Relaxed structures: amorphous Hf62Zr21La17 oxide

A learned potential made each cell by melting and quenching, and DFT then relaxed it at 0 K.

A cell of the glass, with its volume free (Hf21La6O65Zr7), relaxed in r2SCAN+rVV10:
99
Lattice="10.8091 0 0 0 10.8091 0 0 0 10.8091" pbc="T T T"
Hf 2.892 3.548 0.043
La 9.474 7.598 0.127
O 8.002 5.277 0.171
Hf 0.961 1.192 0.263
Hf 5.907 9.645 0.329
O 7.115 8.004 0.573
O 0.876 3.313 0.789
O 4.814 3.466 0.888
Hf 9.702 3.728 0.916
O 10.564 5.615 0.894
O 5.088 0.679 1.063
O 7.762 2.469 1.103
O 4.005 9.078 1.136
Hf 8.633 0.474 1.246
O 1.302 7.82 1.269
O 2.663 1.809 1.436
O 1.502 10.401 1.53
Hf 6.821 6.309 1.633
O 10.278 1.637 1.661
O 2.731 4.79 1.664
O 4.819 6.453 1.907
O 9.569 9.387 1.928
Hf 1.264 6.029 2.147
O 7.166 10.024 2.239
Hf 3.462 0.082 2.256
O 6.516 4.542 2.516
O 8.592 6.713 2.575
Zr 4.453 4.579 2.808
Hf 0.628 9.124 2.856
O 9.344 3.966 2.978
O 8.353 1.141 3.283
La 1.169 2.563 3.324
Hf 7.572 3.101 3.394
Hf 8.229 8.586 3.431
O 0.012 7.322 3.534
O 6.455 7.637 3.504
Zr 4.31 7.883 3.525
O 4.885 9.981 3.459
O 2.695 6.573 3.597
O 2.519 9.168 3.599
O 5.596 2.282 3.656
O 0.705 4.868 3.736
Zr 6.379 0.311 4.048
O 2.886 1.021 4.076
O 3.104 3.802 4.346
Zr 9.587 5.687 4.298
O 10.685 10.172 4.412
O 4.956 5.694 4.464
O 7.674 4.676 4.891
O 7.84 9.963 4.962
Hf 9.346 0.7 5.22
O 8.44 7.282 5.21
Zr 4.143 2.145 5.286
O 10.773 2.074 5.28
Hf 1.933 5.642 5.254
O 7.712 2.064 5.376
O 4.694 8.033 5.525
Zr 6.289 6.587 5.616
O 5.425 0.633 5.828
La 1.908 9.597 5.923
O 10.765 5.804 5.962
O 2.288 7.307 6.424
O 5.259 3.539 6.453
Hf 7.291 3.585 6.619
O 3.039 2.189 6.994
O 2.109 4.57 6.954
O 10.523 8.535 7.05
O 6.69 8.142 7.059
O 9.194 0.462 7.226
O 9.143 3.662 7.325
O 7.477 5.654 7.304
Hf 8.727 7.521 7.309
O 4.759 6.011 7.465
O 3.654 9.951 7.464
La 0.375 2.655 7.552
O 1.119 0.258 7.69
Zr 4.499 8.038 7.761
La 6.816 10.485 7.811
Hf 3.876 4.234 7.876
La 1.159 6.525 8.303
Hf 3.302 0.879 8.549
Hf 10.353 10.027 8.492
O 6.9 3.246 8.845
O 9.562 6.364 8.791
O 8.587 8.955 8.763
O 5.248 0.727 9.129
Hf 8.392 4.642 9.057
O 3.059 7.699 9.215
O 5.518 8.924 9.311
O 4.228 2.844 9.355
O 1.786 2.214 9.495
O 2.705 4.978 9.459
O 0.533 8.58 9.667
O 9.786 3.425 9.756
O 2.47 10.701 10.097
O 10.11 0.209 10.32
O 7.302 0.245 10.5
Hf 5.932 2.14 10.559
Hf 2.369 8.822 10.663
